Relaxed point defects in FeMgLaSrO6 (R3)

Each is one defect in a periodic cell, named by the atoms that it adds and removes. Nearby atoms may have rearranged, and its site needn't be the most stable one. Unless it was free, the lattice is the bulk crystal's, which may come from another functional.

One O vacancy (Fe8La8Mg8O47Sr8, net moment 1.4 μB), relaxed in r2SCAN+rVV10:
79
Lattice="-5.4472 3.145 8.8096 -5.4472 -3.145 -8.8096 0 0 26.4289" pbc="T T T"
O -6.811 -2.19 -3.351
La -8.184 -1.543 -1.125
O -5.225 -1.489 -1.07
La -2.71 -1.49 -1.131
O -6.717 -0.862 1.019
Sr -5.513 -3.077 1.106
O -9.551 -0.616 1.069
O -4.098 -0.626 1.062
Mg -2.745 -1.579 2.206
La -5.455 0.035 3.307
O -7.961 0.086 3.329
O -2.502 0.103 3.323
O -4.272 -2.14 3.408
Fe -5.451 -3.138 4.392
Fe -2.743 1.569 4.422
O -9.427 0.677 5.426
O -3.969 0.651 5.438
O -6.813 0.96 5.444
O -5.66 -1.702 5.519
Sr -2.735 -1.554 5.511
Mg -5.456 0.008 6.609
O -1.605 -0.597 7.736
O -6.997 -0.501 7.729
O -5.235 1.686 7.733
O -4.169 -1.006 7.79
Fe -2.738 -1.56 8.81
Fe -8.154 -1.528 8.79
O -6.698 2.28 9.837
O -6.945 -2.255 9.95
O -2.899 -0.098 9.905
Sr -5.459 0.012 9.909
O -8.453 -0.202 10.004
Mg -2.735 1.576 11.016
La -2.782 -1.552 12.121
O -5.261 -1.473 12.124
La -5.45 3.14 12.13
La -8.097 -1.546 12.216
O -6.834 0.62 12.163
O -1.399 0.573 12.153
O -4.249 0.958 12.17
Fe -5.446 0.025 13.205
O -4.082 -0.627 14.249
O -6.694 -0.892 14.256
O -9.542 -0.621 14.269
O -5.61 1.494 14.301
Sr -2.744 1.582 14.315
Mg -2.725 -1.559 15.416
Mg -5.456 3.13 15.452
La -5.544 -0.069 16.412
O -8.01 0.095 16.531
O -4.234 -2.225 16.567
O -2.584 0.067 16.622
O -4.278 2.015 16.74
Fe -5.432 -3.126 17.615
O -6.734 0.962 18.617
O -5.546 -1.566 18.654
O -9.39 0.667 18.675
Mg -0.013 0.006 19.821
Mg -5.563 -0.02 19.904
O -4.076 -0.932 20.884
O -5.138 1.675 20.861
O -7.019 -0.597 21.008
O -1.502 -0.645 21.003
Fe -2.716 -1.569 22.016
O -6.677 2.208 23.016
O -8.363 -0.107 23.133
O -2.894 -0.089 23.112
Sr -5.449 -0.014 23.131
Mg -2.746 1.578 24.229
La -5.43 3.115 25.317
O -6.817 0.6 25.352
O -1.379 0.624 25.365
O -4.238 0.935 25.39
Fe -5.448 0.003 26.428
Sr -8.132 1.505 27.534
O -5.603 1.491 27.499
Sr -2.726 1.57 27.542
O -4.133 2.156 29.791
Sr -5.446 3.142 31.928
